Relaxed crystal structures

Zr3OsO (Cmcm), relaxed in r2SCAN:
{"group": "Cmcm", "cell": {"a": 3.311, "b": 11.498, "c": 8.887}, "sites": [["Zr", "4c", 0, 0.0552, 0.25], ["Zr", "8f", 0, 0.3639, 0.058], ["Os", "4c", 0, 0.7452, 0.25], ["O", "4a", 0, 0, 0]]}
